Relaxed surfaces of TaMoN (P4/nmm)

Miller indices refer to the conventional cell with roughly a = 3.1 Å, c = 7.8 Å. A slab's termination, or an adsorbate's site, needn't be the most stable one. Unless it was free, the lattice is the bulk crystal's, which may come from another functional.

A (001) slab (2 Mo, 2 N and 2 Ta atoms), relaxed in RPBE:
6
Lattice="3.1057 0 0 0 3.1057 0 0 0 20.8161" pbc="T T F"
N 0.776 0.776 7.439
Ta 2.329 2.329 7.83
Mo 0.776 0.776 9.652
Mo 2.329 2.329 11.164
Ta 0.776 0.776 12.986
N 2.329 2.329 13.377

A (001) slab with N added as an adsorbate (8 Mo, 9 N and 8 Ta atoms), relaxed in RPBE with the first 12 atoms held:
25
Lattice="6.2114 0 0 0 6.2114 0 0 0 20.8161" pbc="T T F"
N 0.776 0.776 6.189
N 3.882 0.776 6.189
N 0.776 3.882 6.189
N 3.882 3.882 6.189
Ta 2.329 2.329 6.58
Ta 5.435 2.329 6.58
Ta 2.329 5.435 6.58
Ta 5.435 5.435 6.58
Mo 0.776 0.776 8.402
Mo 3.882 0.776 8.402
Mo 0.776 3.882 8.402
Mo 3.882 3.882 8.402
Mo 5.435 5.424 9.845
Mo 2.329 2.336 9.924
Mo 5.435 2.341 9.91
Mo 2.329 5.422 9.869
Ta 0.716 0.736 11.707
Ta 3.943 0.736 11.707
Ta 0.807 3.903 11.83
Ta 3.852 3.903 11.83
N 2.329 5.534 12.015
N 5.435 2.315 12.127
N 5.435 5.366 12.079
N 2.329 2.072 12.206
N 2.329 3.216 13.095

A (001) slab with N added as an adsorbate (8 Mo, 9 N and 8 Ta atoms), relaxed in RPBE with the first 12 atoms held:
25
Lattice="6.2114 0 0 0 6.2114 0 0 0 20.8161" pbc="T T F"
N 0.776 0.776 6.189
N 3.882 0.776 6.189
N 0.776 3.882 6.189
N 3.882 3.882 6.189
Ta 2.329 2.329 6.58
Ta 5.435 2.329 6.58
Ta 2.329 5.435 6.58
Ta 5.435 5.435 6.58
Mo 0.776 0.776 8.402
Mo 3.882 0.776 8.402
Mo 0.776 3.882 8.402
Mo 3.882 3.882 8.402
Mo 2.323 2.323 9.874
Mo 5.442 2.323 9.874
Mo 2.323 5.442 9.874
Mo 5.442 5.442 9.874
Ta 3.882 0.776 11.707
Ta 0.776 3.882 11.707
Ta 3.882 3.882 11.74
N 2.355 2.355 12.049
N 5.409 2.355 12.049
N 2.355 5.409 12.049
N 5.409 5.409 12.049
Ta 0.776 0.776 12.486
N 0.776 0.776 14.231

A (001) slab with O added as an adsorbate (8 Mo, 8 N, 1 O and 8 Ta atoms), relaxed in RPBE with the first 12 atoms held:
25
Lattice="6.2114 0 0 0 6.2114 0 0 0 20.8161" pbc="T T F"
N 0.776 0.776 6.189
N 3.882 0.776 6.189
N 0.776 3.882 6.189
N 3.882 3.882 6.189
Ta 2.329 2.329 6.58
Ta 5.435 2.329 6.58
Ta 2.329 5.435 6.58
Ta 5.435 5.435 6.58
Mo 0.776 0.776 8.402
Mo 3.882 0.776 8.402
Mo 0.776 3.882 8.402
Mo 3.882 3.882 8.402
Mo 2.328 2.328 9.869
Mo 5.436 2.328 9.869
Mo 2.328 5.436 9.869
Mo 5.436 5.436 9.869
Ta 3.882 0.776 11.69
Ta 0.776 3.882 11.69
Ta 3.882 3.882 11.745
N 2.346 2.346 12.063
N 5.418 2.346 12.063
N 2.346 5.418 12.063
N 5.418 5.418 12.063
Ta 0.776 0.776 12.368
O 0.776 0.776 14.117

A (001) slab (8 Mo, 8 N and 8 Ta atoms), relaxed in RPBE with the first 12 atoms held:
24
Lattice="6.2114 0 0 0 6.2114 0 0 0 20.8161" pbc="T T F"
N 0.776 0.776 6.189
N 3.882 0.776 6.189
N 0.776 3.882 6.189
N 3.882 3.882 6.189
Ta 2.329 2.329 6.58
Ta 5.435 2.329 6.58
Ta 2.329 5.435 6.58
Ta 5.435 5.435 6.58
Mo 0.776 0.776 8.402
Mo 3.882 0.776 8.402
Mo 0.776 3.882 8.402
Mo 3.882 3.882 8.402
Mo 2.329 2.329 9.91
Mo 5.435 2.329 9.91
Mo 2.329 5.435 9.91
Mo 5.435 5.435 9.91
Ta 0.776 0.776 11.737
Ta 3.882 0.776 11.736
Ta 0.776 3.882 11.736
Ta 3.882 3.882 11.737
N 2.329 2.329 12.122
N 5.435 2.329 12.122
N 2.329 5.435 12.122
N 5.435 5.435 12.122
